Relaxed crystal structures

CdP2 (P43212), relaxed in revTPSS:
{"group": "P4_32_12", "cell": {"a": 5.315, "c": 19.906}, "sites": [["Cd", "8b", 0.1246, 0.3503, 0.2019], ["P", "8b", 0.0213, 0.0217, 0.6261], ["P", "8b", 0.1939, 0.7169, 0.4348]]}
